Relaxed structures: ZnTe/Zn0.1875Cd0.8125Se0.9375Te0.0625 on ZnTe(001)

Each layer is strained to the substrate's lattice, and an alloy is one quasirandom cell.

Bulk Zn0.1875Cd0.8125Se0.9375Te0.0625, strained in its (001) plane (13 Cd, 15 Se, 1 Te and 3 Zn atoms), relaxed in r2SCAN+rVV10:
32
Lattice="8.6083 0 0 0 8.6083 0 0 0 11.9881" pbc="T T T"
Cd 0.051 4.348 0.733
Cd 4.253 4.354 0.747
Zn 0.14 8.565 0.675
Cd 4.163 8.568 0.675
Te 6.554 8.597 2.116
Se 6.457 4.306 2.202
Se 2.149 4.411 2.344
Se 2.042 8.489 2.256
Cd 2.131 2.124 3.705
Zn 2.131 6.462 3.708
Cd 6.462 2.21 3.804
Cd 6.459 6.393 3.802
Se 4.161 6.454 5.137
Se 0.13 6.443 5.159
Se 0.028 2.165 5.304
Se 4.264 2.165 5.279
Cd 0.045 8.558 6.744
Cd 4.257 8.564 6.739
Cd 0.045 4.355 6.775
Cd 4.242 4.358 6.776
Se 6.456 8.601 8.212
Se 6.459 4.315 8.253
Se 2.152 8.49 8.342
Se 2.134 4.424 8.379
Cd 2.133 2.144 9.733
Cd 6.5 2.132 9.776
Zn 2.141 6.466 9.753
Cd 6.496 6.48 9.781
Se 4.19 6.44 11.109
Se 4.292 2.177 11.237
Se 0.142 6.554 11.214
Se 0.044 2.055 11.345

A superlattice of the two layers (19 Cd, 22 Se, 26 Te and 29 Zn atoms), relaxed in r2SCAN:
96
Lattice="8.6083 0 0 0 8.6083 0 0 0 36.2514" pbc="T T T"
Zn 4.255 4.322 0.722
Zn 4.27 8.59 0.727
Zn 0.035 4.324 0.767
Zn 0.024 8.589 0.754
Te 6.438 4.327 2.211
Te 6.444 8.587 2.217
Te 2.157 4.309 2.3
Te 2.154 8.605 2.285
Zn 6.449 2.154 3.724
Zn 2.151 2.15 3.791
Zn 2.152 6.46 3.805
Zn 6.45 6.455 3.764
Te 4.317 2.152 5.287
Te 8.586 2.153 5.281
Te 4.311 6.458 5.305
Te 8.593 6.458 5.3
Zn 4.306 0.006 6.818
Zn 8.594 0.006 6.816
Zn 4.305 4.3 6.816
Zn 8.595 4.3 6.815
Te 2.148 0.002 8.335
Te 6.45 0.001 8.345
Te 2.147 4.303 8.332
Te 6.45 4.304 8.342
Zn 2.154 2.154 9.862
Zn 6.453 2.153 9.862
Zn 2.154 6.455 9.863
Zn 6.453 6.456 9.864
Te 4.308 2.158 11.387
Te 8.605 2.152 11.37
Te 4.309 6.452 11.394
Te 8.605 6.457 11.378
Zn 0 0.005 12.894
Zn 4.316 0.005 12.907
Zn 4.322 4.301 12.926
Zn 8.598 4.3 12.889
Te 2.153 0.005 14.403
Te 6.47 0.012 14.429
Te 2.136 4.3 14.402
Te 6.485 4.294 14.458
Zn 2.141 2.156 15.927
Zn 2.144 6.453 15.909
Zn 6.501 2.138 15.996
Zn 6.5 6.471 15.951
Te 4.286 2.179 17.425
Te 4.302 6.433 17.383
Te 0.056 2.073 17.53
Te 0.038 6.528 17.484
Zn 0.138 8.581 19.125
Cd 4.177 8.591 19.135
Cd 0.034 4.322 19.206
Cd 4.276 4.328 19.221
Te 6.561 0.019 20.59
Se 6.458 4.29 20.707
Se 2.042 8.49 20.703
Se 2.152 4.409 20.801
Cd 2.128 2.123 22.175
Zn 2.131 6.461 22.176
Cd 6.461 2.205 22.317
Cd 6.457 6.409 22.262
Se 0.129 6.446 23.626
Se 4.16 6.459 23.605
Se 0.04 2.163 23.792
Se 4.251 2.164 23.764
Cd 0.046 8.552 25.226
Cd 4.253 8.562 25.221
Cd 0.044 4.362 25.251
Cd 4.24 4.364 25.252
Se 6.457 4.313 26.73
Se 6.455 8.6 26.693
Se 2.151 8.488 26.827
Se 2.132 4.424 26.857
Cd 2.134 2.144 28.216
Zn 2.141 6.462 28.235
Cd 6.495 2.131 28.263
Cd 6.493 6.477 28.263
Se 4.185 6.438 29.592
Se 4.287 2.176 29.73
Se 0.141 6.552 29.692
Se 0.042 2.055 29.832
Zn 0.139 8.562 31.146
Cd 0.05 4.352 31.21
Cd 4.246 4.358 31.228
Cd 4.158 8.564 31.155
Te 6.554 8.575 32.582
Se 6.456 4.324 32.678
Se 2.033 8.478 32.735
Se 2.143 4.42 32.832
Cd 2.121 2.12 34.169
Cd 6.465 2.202 34.238
Zn 2.121 6.464 34.218
Cd 6.461 6.397 34.304
Se 4.162 6.463 35.65
Se 4.274 2.149 35.725
Se 0.122 6.448 35.697
Se 0.012 2.161 35.775
